Relaxed structures from a DFT study of B on Ga's site in GaAs (F-43m)

They can include metastable forms, forms that only their symmetry keeps from distorting, and reference structures, such as a clean host or a free molecule. Many lattices were held, and may come from another functional. Learned potentials proposed many of the starting structures, and made any amorphous part.

A supercell with the defect (32 As, 1 B and 31 Ga atoms), relaxed in r2SCAN:
64
Lattice="0 0 -11.3358 11.3362 0 0 0 -11.3362 0" pbc="T T T"
Ga 8.5 -8.501 -11.326
Ga 2.832 -2.832 -11.328
As 1.417 -9.918 -9.921
As 7.114 -9.934 -9.89
As 4.251 -7.085 -9.919
As 9.934 -7.115 -9.89
As 7.085 -4.251 -9.919
As 1.405 -4.222 -9.89
As 4.221 -1.405 -9.89
As 9.918 -1.417 -9.922
Ga 5.678 -8.501 -8.504
Ga 2.831 -5.659 -8.505
Ga 8.501 -5.678 -8.504
Ga 5.659 -2.831 -8.505
Ga 2.778 -11.321 -8.448
Ga 0.009 -8.56 -8.444
Ga 11.321 -2.777 -8.448
Ga 8.56 -0.01 -8.444
As 4.255 -9.918 -7.086
As 1.416 -7.083 -7.086
As 7.114 -7.114 -7.071
As 9.918 -4.255 -7.086
As 4.223 -4.223 -7.079
As 7.082 -1.417 -7.086
As 10.087 -10.087 -6.917
As 1.259 -1.259 -6.931
Ga 2.778 -8.556 -5.683
Ga 8.56 -8.56 -5.659
Ga 0 -5.666 -5.667
Ga 5.665 -5.665 -5.669
Ga 2.781 -2.78 -5.664
Ga 8.556 -2.777 -5.683
B 0.011 -0.01 -5.656
Ga 5.666 0 -5.667
As 1.259 -10.073 -4.409
As 10.073 -1.259 -4.409
As 7.082 -9.918 -4.251
As 4.222 -7.114 -4.263
As 9.918 -7.083 -4.252
As 1.418 -4.251 -4.25
As 7.113 -4.222 -4.263
As 4.251 -1.418 -4.25
Ga 8.556 -11.321 -2.89
Ga 11.321 -8.556 -2.89
Ga 0.003 -2.781 -2.887
Ga 2.78 -0.004 -2.888
Ga 5.659 -8.498 -2.837
Ga 2.832 -5.676 -2.836
Ga 8.498 -5.659 -2.837
Ga 5.676 -2.832 -2.836
As 4.222 -9.926 -1.446
As 9.918 -9.918 -1.413
As 1.405 -7.114 -1.446
As 7.085 -7.085 -1.417
As 4.251 -4.251 -1.418
As 9.925 -4.223 -1.445
As 1.417 -1.418 -1.417
As 7.114 -1.405 -1.447
Ga 2.831 -8.498 -0.009
Ga -0.001 -5.665 -0.003
Ga 5.666 -5.666 -0.002
Ga 8.498 -2.831 -0.009
Ga 0 0 -0.002
Ga 5.665 0 -0.003

A supercell with the defect (32 As, 1 B and 31 Ga atoms), relaxed in PBEsol:
64
Lattice="0 0 -11.3358 11.3362 0 0 0 -11.3362 0" pbc="T T T"
Ga 8.5 -8.501 -11.327
Ga 2.832 -2.832 -11.328
As 1.415 -9.917 -9.922
As 7.115 -9.935 -9.889
As 4.25 -7.085 -9.92
As 9.933 -7.116 -9.889
As 7.084 -4.25 -9.919
As 1.404 -4.22 -9.89
As 4.22 -1.404 -9.89
As 9.917 -1.416 -9.922
Ga 5.677 -8.501 -8.504
Ga 2.831 -5.66 -8.505
Ga 8.5 -5.677 -8.504
Ga 5.66 -2.831 -8.505
Ga 2.776 -11.321 -8.446
Ga 0.007 -8.563 -8.441
Ga 11.321 -2.776 -8.446
Ga 8.563 -0.007 -8.441
As 4.254 -9.918 -7.086
As 1.415 -7.082 -7.087
As 7.115 -7.116 -7.07
As 9.918 -4.255 -7.086
As 4.222 -4.222 -7.079
As 7.082 -1.416 -7.087
As 10.097 -10.097 -6.907
As 1.254 -1.254 -6.928
Ga 2.776 -8.558 -5.683
Ga 8.563 -8.563 -5.661
Ga 0.001 -5.666 -5.667
Ga 5.666 -5.666 -5.669
Ga 2.78 -2.78 -5.667
Ga 8.558 -2.776 -5.683
B 0.016 -0.015 -5.652
Ga 5.666 0 -5.667
As 1.254 -10.076 -4.414
As 10.076 -1.254 -4.415
As 7.082 -9.917 -4.253
As 4.22 -7.114 -4.264
As 9.917 -7.082 -4.253
As 1.417 -4.25 -4.251
As 7.114 -4.22 -4.264
As 4.25 -1.417 -4.251
Ga 8.558 -11.321 -2.893
Ga 11.321 -8.558 -2.892
Ga 0 -2.78 -2.888
Ga 2.78 -0.001 -2.888
Ga 5.659 -8.499 -2.837
Ga 2.832 -5.676 -2.836
Ga 8.498 -5.66 -2.837
Ga 5.676 -2.832 -2.836
As 4.222 -9.926 -1.446
As 9.918 -9.918 -1.414
As 1.404 -7.114 -1.448
As 7.084 -7.085 -1.418
As 4.25 -4.25 -1.418
As 9.924 -4.223 -1.446
As 1.417 -1.418 -1.418
As 7.115 -1.404 -1.449
Ga 2.831 -8.499 -0.009
Ga -0.001 -5.666 -0.002
Ga 5.666 -5.666 -0.002
Ga 8.498 -2.83 -0.009
Ga 0.001 0 -0.002
Ga 5.666 0 -0.002

A supercell with the defect (32 As, 1 B and 31 Ga atoms), relaxed in RPBE:
64
Lattice="0 0 -11.3358 11.3362 0 0 0 -11.3362 0" pbc="T T T"
Ga 8.5 -8.5 -11.327
Ga 2.832 -2.832 -11.328
As 1.416 -9.917 -9.921
As 7.116 -9.937 -9.888
As 4.251 -7.085 -9.919
As 9.935 -7.116 -9.888
As 7.085 -4.251 -9.919
As 1.402 -4.219 -9.889
As 4.219 -1.402 -9.889
As 9.917 -1.416 -9.922
Ga 5.677 -8.5 -8.504
Ga 2.831 -5.659 -8.506
Ga 8.5 -5.677 -8.504
Ga 5.659 -2.831 -8.506
Ga 2.774 -11.323 -8.444
Ga 0.004 -8.564 -8.44
Ga 11.323 -2.774 -8.444
Ga 8.565 -0.005 -8.439
As 4.255 -9.918 -7.086
As 1.416 -7.083 -7.087
As 7.116 -7.116 -7.069
As 9.918 -4.255 -7.086
As 4.222 -4.222 -7.078
As 7.082 -1.416 -7.087
As 10.099 -10.099 -6.905
As 1.25 -1.251 -6.924
Ga 2.774 -8.56 -5.681
Ga 8.564 -8.564 -5.664
Ga 0.001 -5.666 -5.667
Ga 5.666 -5.666 -5.668
Ga 2.778 -2.778 -5.669
Ga 8.56 -2.774 -5.681
B 0.015 -0.014 -5.653
Ga 5.666 -0.001 -5.667
As 1.251 -10.08 -4.417
As 10.08 -1.25 -4.418
As 7.082 -9.917 -4.252
As 4.219 -7.115 -4.266
As 9.917 -7.083 -4.252
As 1.418 -4.25 -4.25
As 7.115 -4.219 -4.266
As 4.25 -1.418 -4.25
Ga 2.778 -11.335 -2.89
Ga 8.56 -11.323 -2.894
Ga 11.323 -8.559 -2.894
Ga 11.335 -2.778 -2.89
Ga 5.659 -8.498 -2.837
Ga 2.832 -5.676 -2.836
Ga 8.498 -5.659 -2.837
Ga 5.676 -2.832 -2.836
As 4.222 -9.927 -1.447
As 9.918 -9.918 -1.413
As 1.402 -7.115 -1.449
As 7.085 -7.085 -1.417
As 4.251 -4.251 -1.417
As 9.927 -4.222 -1.446
As 1.418 -1.418 -1.418
As 7.115 -1.402 -1.449
Ga 2.831 -8.498 -0.009
Ga -0.001 -5.666 -0.002
Ga 5.666 -5.666 -0.002
Ga 8.498 -2.831 -0.009
Ga 0.001 -0.001 -0.002
Ga 5.666 0 -0.002
